Relaxed point defects in In8P7As (F-43m)

Each is one defect in a periodic cell, named by the atoms that it adds and removes. Nearby atoms may have rearranged, and its site needn't be the most stable one. Unless it was free, the lattice is the bulk crystal's, which may come from another functional.

One interstitial H atom (As4HIn32P28, charge +1), loosely relaxed in r2SCAN+rVV10:
65
Lattice="0 11.8191 0 -11.8191 0 0 0 0 11.8191" pbc="T T T"
P -0.018 0.047 0.007
As -5.935 0.05 0.018
P -8.88 3.005 0.011
P -2.974 2.988 0.008
As -0.008 5.948 0
P -5.946 5.965 0.023
P -8.89 8.914 0.007
P -2.979 8.936 0.027
In -10.358 1.525 1.474
In -4.438 1.552 1.517
In -1.514 4.45 1.495
In -7.403 4.478 1.485
In -4.453 7.442 1.478
In -10.339 7.469 1.507
In -7.436 10.364 1.513
In -1.488 10.399 1.485
P -2.987 0.03 2.947
P -8.864 5.973 2.942
P -2.964 5.962 2.938
P -8.883 0.057 2.959
P -5.931 3.01 2.97
P -0.013 3.003 2.954
P -5.921 8.913 2.958
P -0.024 8.914 2.963
In -7.401 1.525 4.435
In -1.514 1.508 4.362
In -10.309 4.481 4.384
In -4.416 4.484 4.387
In -1.516 7.441 4.414
In -7.422 7.468 4.408
In -10.328 10.367 4.403
In -4.454 10.391 4.435
P -5.927 0.049 5.91
As -0.012 0.05 5.911
P -8.883 3.002 5.909
P -2.997 2.955 5.876
P -11.786 5.991 5.863
As -5.924 5.955 5.912
P -8.878 8.917 5.911
P -2.971 8.915 5.909
In -1.124 4.124 7.041
In -10.288 1.51 7.417
In -4.452 1.493 7.408
In -7.419 4.446 7.406
In -10.327 7.444 7.401
In -4.523 7.566 7.383
In -7.418 10.413 7.379
In -1.51 10.363 7.406
H -2.428 5.411 8.164
P -8.876 0.032 8.889
P -2.971 0.029 8.867
P -11.795 2.952 8.912
P -5.93 2.984 8.863
P -8.859 5.962 8.858
P -0.002 8.915 8.856
P -5.982 8.961 8.892
P -3.197 6.165 9.065
In -7.433 1.546 10.332
In -10.294 4.48 10.318
In -4.433 10.375 10.333
In -1.52 1.492 10.356
In -4.523 4.42 10.411
In -7.412 7.441 10.358
In -1.469 7.531 10.379
In -10.361 10.39 10.354

One interstitial H atom (As4HIn32P28, charge -1), relaxed in r2SCAN+rVV10:
65
Lattice="0 11.8191 0 -11.8191 0 0 0 0 11.8191" pbc="T T T"
As -5.862 0.03 0.037
As -0.113 5.773 0.11
In -10.284 1.452 1.443
In -7.386 4.426 1.448
In -4.423 7.402 1.446
In -1.448 10.3 1.442
In -10.347 7.35 1.456
In -7.393 10.301 1.464
In -4.289 1.586 1.573
In -1.701 4.173 1.696
H -2.858 2.954 2.839
P -5.943 2.96 2.943
P -8.843 5.91 2.931
P -11.787 8.85 2.934
P -5.905 8.853 2.936
P -2.927 11.733 2.929
P -8.84 11.789 2.937
P -11.69 2.913 2.96
P -2.975 5.984 2.969
In -1.562 1.571 4.3
In -7.378 1.463 4.409
In -10.285 4.43 4.424
In -4.366 4.375 4.36
In -7.393 7.404 4.396
In -1.451 7.401 4.418
In -10.317 10.327 4.403
In -4.418 10.317 4.413
As -0.032 0.02 5.866
P -8.841 2.936 5.904
P -2.947 2.956 5.933
P -11.799 5.896 5.886
As -5.9 5.888 5.898
P -8.859 8.857 5.9
P -2.941 8.853 5.899
P -5.892 11.806 5.888
In -10.309 1.473 7.378
In -4.415 1.464 7.372
In -7.412 4.401 7.408
In -1.455 4.424 7.377
In -10.329 7.374 7.374
In -4.4 7.405 7.391
In -7.369 10.332 7.365
In -1.472 10.297 7.391
P -11.788 2.946 8.838
P -5.908 2.936 8.836
P -2.934 5.909 8.837
P -8.851 11.797 8.849
P -2.944 11.788 8.835
P -8.876 5.893 8.872
P -11.81 8.83 8.866
P -5.903 8.859 8.856
In -1.449 1.45 10.276
In -7.378 1.472 10.308
In -10.355 4.422 10.349
In -4.429 4.431 10.279
In -1.46 7.348 10.343
In -7.378 7.375 10.325
In -10.329 10.323 10.323
In -4.411 10.332 10.318
P -2.963 2.915 11.681
P -8.844 2.945 11.782
P -5.891 5.895 11.794
P -8.869 8.832 11.805
P -2.939 8.85 11.781
P -11.803 11.809 11.797
